Relaxed structures: Fm-3m LaS(100) on Pm-3m NbIr3(110)

6 cells of LaS(100) on 5 of NbIr3(110), with [01-3] along [1-1-2]; the film is strained by +4.8% and −1.2% in the plane and −0.5% along its normal. The learned potential PET-MAD placed the film on the substrate, for up to three pairs of terminations. DFT then relaxed up to 6 Å on each side of the interface, with the rest of the substrate held and the rest of the film rigid, and the same atoms of each slab alone.

The interface (75 Ir, 24 La, 25 Nb and 24 S atoms), relaxed in r2SCAN+rVV10:
148
Lattice="-7.7755 5.4981 0 -3.8878 -10.9962 0 0 0 38.4" pbc="T T F"
Nb -7.774 -8.246 7.52
Nb -3.886 -8.246 7.52
Ir -7.775 -5.504 7.534
Ir -3.887 -5.505 7.534
Nb -7.774 -2.748 7.52
Nb -3.886 -2.748 7.52
Ir -7.775 -0.006 7.534
Ir -3.887 -0.006 7.534
Nb -7.774 2.751 7.52
Ir -7.775 5.492 7.534
Ir -5.832 -9.615 8.682
Ir -5.832 -6.887 8.681
Ir -9.72 -4.116 8.682
Ir -5.832 -4.116 8.682
Ir -1.944 -4.116 8.682
Ir -9.72 -1.388 8.681
Ir -5.832 -1.388 8.681
Ir -1.944 -1.388 8.681
Ir -5.832 1.382 8.682
Ir -5.832 4.11 8.681
Ir -3.889 -8.25 10.114
Nb -7.776 -5.498 10.135
Nb -3.888 -5.498 10.135
Ir -7.777 -2.752 10.114
Ir -3.889 -2.752 10.114
Nb -7.776 0 10.135
Nb -3.888 0 10.135
Nb 0 0 10.135
Ir -7.777 2.746 10.114
Ir -3.889 2.746 10.114
Ir -5.831 -6.878 11.509
Ir -9.719 -4.123 11.507
Ir -5.831 -4.123 11.507
Ir -1.944 -4.123 11.507
Ir -9.719 -1.379 11.509
Ir -5.831 -1.379 11.509
Ir -1.943 -1.379 11.509
Ir -5.831 1.375 11.507
Ir -1.944 1.375 11.507
Ir -5.831 4.119 11.509
Nb -3.888 -8.247 12.885
Ir -7.776 -5.498 12.885
Ir -3.888 -5.498 12.885
Nb -7.776 -2.749 12.885
Nb -3.888 -2.749 12.885
Ir -7.776 0 12.885
Ir -3.888 0 12.885
Ir 0 0 12.885
Nb -7.776 2.749 12.885
Nb -3.888 2.749 12.885
Ir -5.832 -6.873 14.259
Ir -9.719 -4.124 14.259
Ir -5.832 -4.124 14.259
Ir -1.944 -4.124 14.259
Ir -9.719 -1.374 14.259
Ir -5.832 -1.374 14.259
Ir -1.944 -1.375 14.259
Ir -5.832 1.375 14.259
Ir -1.944 1.375 14.259
Ir -5.832 4.124 14.259
Ir -3.889 -8.237 15.638
Ir -3.89 -2.755 15.631
Ir -7.776 -2.741 15.633
Ir -7.772 2.745 15.642
Ir -3.891 2.749 15.62
Nb -3.89 -10.992 15.661
Nb -7.783 -5.501 15.651
Nb -3.869 -5.501 15.668
Nb -7.798 0.014 15.682
Nb -3.879 0.007 15.652
Ir -5.826 -6.866 16.95
Ir -9.726 -4.128 16.925
Ir -1.94 -1.36 16.929
Ir -5.825 -9.619 16.998
Ir -5.838 -4.117 16.991
Ir -1.951 -4.11 17.014
Ir -9.716 -1.372 17.023
Ir -5.824 -1.368 16.951
Ir -5.829 1.376 17.001
Ir -5.843 4.119 16.999
Ir -7.804 -5.506 18.309
Ir -3.835 -0.013 18.313
Ir -0.015 0.005 18.339
Ir -3.872 -5.509 18.392
Nb -3.973 -2.769 18.434
Nb -7.716 -2.716 18.416
Ir -7.811 0.042 18.407
Nb -7.7 2.725 18.448
Nb -3.91 2.756 18.415
Nb -3.93 -8.202 18.46
Ir -9.705 -4.129 19.541
Ir -5.93 -6.856 19.64
Ir -1.938 -1.398 19.575
Ir -5.822 -1.304 19.616
Ir -5.908 -4.199 19.709
Ir -5.879 4.128 19.749
Ir -5.802 -9.565 19.75
Ir -2.048 -4.044 19.771
Ir -9.642 -1.419 19.771
Ir -5.662 1.327 19.756
La -3.942 -6.126 21.64
La -7.772 1.164 21.731
La -7.757 -7.954 21.849
S -4.922 -8.993 22.04
S -6.76 -5.171 21.975
La -9.709 -4.279 22.002
La -5.781 -2.456 22.016
La -2.015 -0.671 21.981
S -4.941 0.376 21.999
S -2.854 -3.505 22.085
S -8.823 -1.522 22.107
S -6.744 3.987 22.07
S -3.917 -6.147 24.834
S -7.782 1.203 24.849
La -4.902 -8.882 24.933
S -7.777 -7.95 24.889
La -6.796 -5.213 24.916
S -9.735 -4.294 24.937
La -2.911 -3.415 24.944
S -1.955 -0.651 24.938
La -4.89 0.31 24.916
La -6.788 3.932 24.936
S -5.842 -2.452 24.968
La -8.783 -1.526 24.952
S -4.879 -8.879 27.849
S -6.823 -5.214 27.849
S -2.935 -3.381 27.849
S -8.767 -1.548 27.849
S -4.879 0.284 27.849
S -6.823 3.95 27.849
La -7.788 -7.965 27.855
La -3.9 -6.132 27.855
La -9.732 -4.299 27.855
La -5.844 -2.467 27.855
La -1.956 -0.634 27.855
La -7.788 1.199 27.855
La -4.878 -8.883 30.633
La -6.821 -5.217 30.633
La -2.934 -3.385 30.633
La -8.765 -1.552 30.633
La -4.878 0.281 30.633
La -6.821 3.946 30.633
S -7.793 -7.965 30.879
S -3.905 -6.133 30.879
S -9.737 -4.3 30.879
S -5.849 -2.467 30.879
S -1.961 -0.634 30.879
S -7.793 1.198 30.879

The strained slab of Fm-3m LaS(100) alone (24 La and 24 S atoms), relaxed in r2SCAN+rVV10:
48
Lattice="-7.7755 5.4981 0 -3.8878 -10.9962 0 0 0 22.4" pbc="T T F"
S -4.876 -8.867 6.708
S -6.821 -5.201 6.708
S -2.932 -3.368 6.708
S -8.765 -1.536 6.709
S -4.878 0.297 6.708
S -6.821 3.963 6.709
La -7.791 -7.951 6.946
La -3.907 -6.117 6.946
La -9.736 -4.285 6.945
La -5.847 -2.453 6.946
La -1.963 -0.619 6.946
La -7.793 1.213 6.946
La -4.879 -8.865 9.718
La -6.819 -5.201 9.718
La -2.934 -3.367 9.718
La -8.765 -1.535 9.719
La -4.875 0.297 9.718
La -6.82 3.963 9.718
S -7.793 -7.949 9.751
S -3.904 -6.117 9.751
S -9.736 -4.284 9.75
S -5.849 -2.451 9.751
S -1.959 -0.619 9.751
S -7.792 1.214 9.75
S -4.88 -8.866 12.647
S -6.824 -5.2 12.647
S -2.936 -3.368 12.647
S -8.768 -1.535 12.647
S -4.88 0.298 12.647
S -6.824 3.963 12.647
La -7.788 -7.952 12.653
La -3.901 -6.119 12.653
La -9.732 -4.286 12.653
La -5.845 -2.453 12.653
La -1.957 -0.621 12.653
La -7.788 1.212 12.653
La -4.878 -8.869 15.43
La -6.822 -5.204 15.43
La -2.934 -3.371 15.43
La -8.766 -1.538 15.43
La -4.878 0.294 15.43
La -6.822 3.96 15.43
S -7.794 -7.952 15.677
S -3.906 -6.119 15.677
S -9.738 -4.287 15.677
S -5.85 -2.454 15.677
S -1.962 -0.621 15.677
S -7.794 1.212 15.677

The interface (75 Ir, 24 La, 25 Nb and 24 S atoms), relaxed in r2SCAN+rVV10:
148
Lattice="-7.7755 5.4981 0 -3.8878 -10.9962 0 0 0 38.4" pbc="T T F"
Ir -9.716 -6.857 7.438
Ir -5.828 -6.857 7.438
Ir -9.718 -4.136 7.439
Ir -5.83 -4.136 7.439
Ir -1.942 -4.136 7.439
Ir -9.716 -1.359 7.438
Ir -5.828 -1.359 7.438
Ir -1.94 -1.359 7.438
Ir -5.83 1.362 7.439
Ir -1.942 1.362 7.439
Nb -3.886 -10.992 8.594
Nb -7.774 -5.494 8.594
Nb -3.886 -5.494 8.594
Nb -7.774 0.004 8.594
Nb -3.886 0.004 8.594
Ir -7.773 -8.246 8.717
Ir -3.885 -8.246 8.717
Ir -7.773 -2.748 8.717
Ir -3.885 -2.748 8.717
Ir -7.773 2.75 8.717
Ir -9.72 -6.87 10.071
Ir -5.832 -6.87 10.071
Ir -9.718 -4.13 10.069
Ir -5.83 -4.13 10.069
Ir -1.943 -4.13 10.069
Ir -9.72 -1.372 10.071
Ir -5.832 -1.372 10.071
Ir -1.945 -1.372 10.071
Ir -5.83 1.368 10.069
Ir -1.943 1.368 10.069
Nb -7.775 -8.245 11.405
Nb -3.887 -8.245 11.405
Ir -7.775 -5.497 11.439
Ir -3.888 -5.497 11.439
Nb -7.775 -2.747 11.405
Nb -3.887 -2.747 11.405
Ir -7.775 0.001 11.439
Ir -3.888 0.001 11.439
Ir 0 0.001 11.439
Nb -7.775 2.751 11.405
Ir -5.832 -6.873 12.801
Ir -9.719 -4.124 12.801
Ir -5.832 -4.124 12.801
Ir -1.944 -4.124 12.801
Ir -9.719 -1.374 12.801
Ir -5.832 -1.374 12.801
Ir -1.944 -1.375 12.801
Ir -5.832 1.375 12.801
Ir -1.944 1.375 12.801
Ir -5.832 4.124 12.801
Ir -3.888 -8.247 14.175
Nb -7.776 -5.498 14.175
Nb -3.888 -5.498 14.175
Ir -7.776 -2.749 14.175
Ir -3.888 -2.749 14.175
Nb -7.776 0 14.175
Nb -3.888 0 14.175
Nb 0 0 14.175
Ir -7.776 2.749 14.175
Ir -3.888 2.749 14.175
Ir -5.833 -6.875 15.546
Ir -5.826 -4.112 15.549
Ir -1.943 -4.119 15.547
Ir -9.725 -1.384 15.549
Ir -5.824 -9.625 15.57
Ir -9.719 -6.865 15.557
Ir -9.731 -4.122 15.57
Ir -5.821 -1.374 15.57
Ir -1.952 -1.369 15.571
Ir -5.832 1.369 15.557
Ir -7.776 -5.487 16.934
Ir -3.887 -5.497 16.875
Nb -7.777 -2.746 16.86
Ir -7.776 -0.006 16.935
Nb -3.871 2.729 16.88
Nb -7.793 2.774 16.879
Nb -3.918 -8.264 16.993
Nb -3.858 -2.728 16.994
Ir -3.873 -0.001 16.954
Ir -0.015 0.005 16.955
Ir -9.705 -6.876 18.318
Ir -5.871 -6.872 18.324
Ir -5.827 -4.079 18.327
Ir -1.907 -4.118 18.326
Ir -9.724 -1.411 18.332
Ir -5.843 1.384 18.317
Ir -9.755 -4.134 18.423
Ir -5.797 -1.357 18.424
Ir -1.96 -1.347 18.464
Ir -1.93 1.351 18.468
Nb -3.891 -5.495 19.349
Ir -7.774 -2.744 19.524
Ir -7.788 -8.166 19.565
Nb -7.689 -5.382 19.594
Nb -7.863 -0.104 19.598
Nb -4.026 0.107 19.614
Ir -7.761 2.676 19.558
Nb -7.638 5.398 19.617
Ir -3.918 -8.19 19.775
Ir -3.863 -2.804 19.78
La -9.666 -3.342 21.755
La -5.887 -2.1 21.768
La -1.943 0.061 22.011
La -7.82 -7.596 22.09
S -10.684 -6.061 22.147
S -4.879 0.618 22.142
La -7.743 2.16 22.079
S -4.847 -8.19 22.204
La -3.883 -5.455 22.249
S -6.907 -4.861 22.162
S -2.93 -2.717 22.2
S -8.647 -0.58 22.163
S -9.702 -3.571 24.956
S -5.854 -1.847 24.958
S -1.945 0.042 25.001
La -4.858 0.889 25.037
S -7.756 1.913 25.049
La -6.811 4.69 25.043
La -4.845 -8.22 25.073
S -7.801 -7.33 25.053
S -3.89 -5.455 25.063
La -6.847 -4.577 25.057
La -2.934 -2.69 25.072
La -8.711 -0.841 25.06
S -4.868 -8.205 27.96
La -7.776 -7.291 27.966
La -3.889 -5.458 27.966
S -6.811 -4.54 27.96
La -9.72 -3.625 27.966
S -2.924 -2.707 27.96
La -5.832 -1.792 27.966
S -8.755 -0.874 27.96
La -1.945 0.04 27.966
S -4.868 0.959 27.96
La -7.776 1.873 27.966
S -6.812 4.624 27.96
La -4.866 -8.209 30.744
La -6.81 -4.543 30.744
La -2.922 -2.71 30.744
La -8.754 -0.878 30.744
La -4.866 0.955 30.744
La -6.81 4.62 30.744
S -7.782 -7.291 30.991
S -3.894 -5.458 30.991
S -9.726 -3.626 30.991
S -5.838 -1.793 30.991
S -1.95 0.04 30.991
S -7.782 1.872 30.991
